Relaxed crystal structures

AgGaAl4S8 (P-42m), relaxed in HSE06:
{"group": "P-42m", "cell": {"a": 5.195, "c": 11.373}, "sites": [["Ag", "1a", 0, 0, 0], ["Ga", "1b", 0.5, 0.5, 0.5], ["Al", "4m", 0, 0.5, 0.2624], ["S", "4n", 0.2414, 0.2414, 0.3876], ["S", "4n", 0.2576, 0.2576, 0.8471]]}

Ag2BiGa2Al7S16 (C2), relaxed in HSE06:
{"group": "C2", "cell": {"a": 10.463, "b": 22.848, "c": 7.465, "beta": 134.38}, "sites": [["Ag", "4c", 0.2437, 0, 0.0063], ["Bi", "2a", 0, 0.6269, 0], ["Ga", "4c", 0.2393, 0.255, 0.4861], ["Al", "2a", 0, 0.1354, 0], ["Al", "2a", 0, 0.3755, 0], ["Al", "2a", 0, 0.8676, 0], ["Al", "2b", 0, 0.1255, 0.5], ["Al", "2b", 0, 0.3732, 0.5], ["Al", "2b", 0, 0.6424, 0.5], ["Al", "2b", 0, 0.8695, 0.5], ["S", "4c", 0.0049, 0.1925, 0.7466], ["S", "4c", 0.0056, 0.708, 0.7332], ["S", "4c", 0.0055, 0.9219, 0.2529], ["S", "4c", 0.0075, 0.428, 0.2599], ["S", "4c", 0.221, 0.0614, 0.6959], ["S", "4c", 0.241, 0.3119, 0.2342], ["S", "4c", 0.2429, 0.3092, 0.7486], ["S", "4c", 0.2436, 0.5851, 0.7523]]}

TlAgGa2Al8S16 (I-4m2), relaxed in HSE06:
{"group": "I-4m2", "cell": {"a": 7.34, "c": 24.49}, "sites": [["Tl", "2a", 0, 0, 0], ["Ag", "2b", 0, 0, 0.5], ["Ga", "2c", 0, 0.5, 0.25], ["Ga", "2d", 0, 0.5, 0.75], ["Al", "16j", 0.2457, 0.2459, 0.3603], ["S", "8i", 0.2362, 0, 0.3005], ["S", "8i", 0.2451, 0, 0.5857], ["S", "8i", 0.2459, 0, 0.8038], ["S", "8i", 0.2639, 0, 0.092]]}

AgCuGa2Al8S16 (I-4m2), relaxed in HSE06:
{"group": "I-4m2", "cell": {"a": 7.357, "c": 21.99}, "sites": [["Ag", "2a", 0, 0, 0], ["Cu", "2b", 0, 0, 0.5], ["Ga", "2c", 0, 0.5, 0.25], ["Ga", "2d", 0, 0.5, 0.75], ["Al", "16j", 0.2473, 0.2474, 0.3727], ["S", "8i", 0.239, 0, 0.6931], ["S", "8i", 0.2446, 0, 0.1907], ["S", "8i", 0.2482, 0, 0.4312], ["S", "8i", 0.2647, 0, 0.9273]]}

YAg2Ga2Al7S16 (C2), relaxed in HSE06:
{"group": "C2", "cell": {"a": 10.296, "b": 22.784, "c": 7.391, "beta": 133.27}, "sites": [["Ag", "4c", 0.2465, 0, 0.9716], ["Y", "2a", 0, 0.6228, 0], ["Ga", "4c", 0.236, 0.2542, 0.4874], ["Al", "2a", 0, 0.1352, 0], ["Al", "2a", 0, 0.3733, 0], ["Al", "2a", 0, 0.8682, 0], ["Al", "2b", 0, 0.1249, 0.5], ["Al", "2b", 0, 0.3744, 0.5], ["Al", "2b", 0, 0.641, 0.5], ["Al", "2b", 0, 0.8691, 0.5], ["S", "4c", 0.0042, 0.7035, 0.2644], ["S", "4c", 0.0054, 0.9229, 0.2538], ["S", "4c", 0.0082, 0.4284, 0.2567], ["S", "4c", 0.0097, 0.1931, 0.7509], ["S", "4c", 0.2225, 0.0639, 0.6678], ["S", "4c", 0.2414, 0.3103, 0.75], ["S", "4c", 0.2428, 0.5851, 0.7758], ["S", "4c", 0.244, 0.3102, 0.2374]]}

Ag2Ga2Al7BS16 (C2), relaxed in HSE06:
{"group": "C2", "cell": {"a": 10.163, "b": 22.683, "c": 7.202, "beta": 134.57}, "sites": [["Ag", "4c", 0.2345, 0, 0.9721], ["Ga", "4c", 0.2416, 0.2448, 0.5008], ["Al", "2a", 0, 0.1305, 0], ["Al", "2a", 0, 0.3654, 0], ["Al", "2a", 0, 0.6248, 0], ["Al", "2a", 0, 0.8666, 0], ["Al", "2b", 0, 0.3688, 0.5], ["Al", "2b", 0, 0.6275, 0.5], ["Al", "2b", 0, 0.8626, 0.5], ["B", "2b", 0, 0.131, 0.5], ["S", "4c", 0.0052, 0.0823, 0.2853], ["S", "4c", 0.0067, 0.8004, 0.7624], ["S", "4c", 0.0139, 0.5702, 0.2666], ["S", "4c", 0.0146, 0.3036, 0.7607], ["S", "4c", 0.2255, 0.1836, 0.7376], ["S", "4c", 0.2473, 0.9197, 0.7356], ["S", "4c", 0.2473, 0.9238, 0.252], ["S", "4c", 0.248, 0.6918, 0.759]]}

NaAgGa2Al8S16 (I-4m2), relaxed in HSE06:
{"group": "I-4m2", "cell": {"a": 7.336, "c": 23.403}, "sites": [["Na", "2a", 0, 0, 0], ["Ag", "2b", 0, 0, 0.5], ["Ga", "2c", 0, 0.5, 0.25], ["Ga", "2d", 0, 0.5, 0.75], ["Al", "16j", 0.2483, 0.2489, 0.3657], ["S", "8i", 0.2395, 0, 0.6959], ["S", "8i", 0.2432, 0, 0.1946], ["S", "8i", 0.2519, 0, 0.4202], ["S", "8i", 0.2577, 0, 0.9179]]}

LuAg2GaAl8S16 (I-4m2), relaxed in HSE06:
{"group": "I-4m2", "cell": {"a": 7.363, "c": 23.273}, "sites": [["Ag", "2a", 0, 0, 0], ["Ag", "2b", 0, 0, 0.5], ["Lu", "2c", 0, 0.5, 0.25], ["Ga", "2d", 0, 0.5, 0.75], ["Al", "16j", 0.244, 0.2527, 0.627], ["S", "8i", 0.2245, 0, 0.685], ["S", "8i", 0.2469, 0, 0.191], ["S", "8i", 0.2536, 0, 0.9239], ["S", "8i", 0.2672, 0, 0.4289]]}
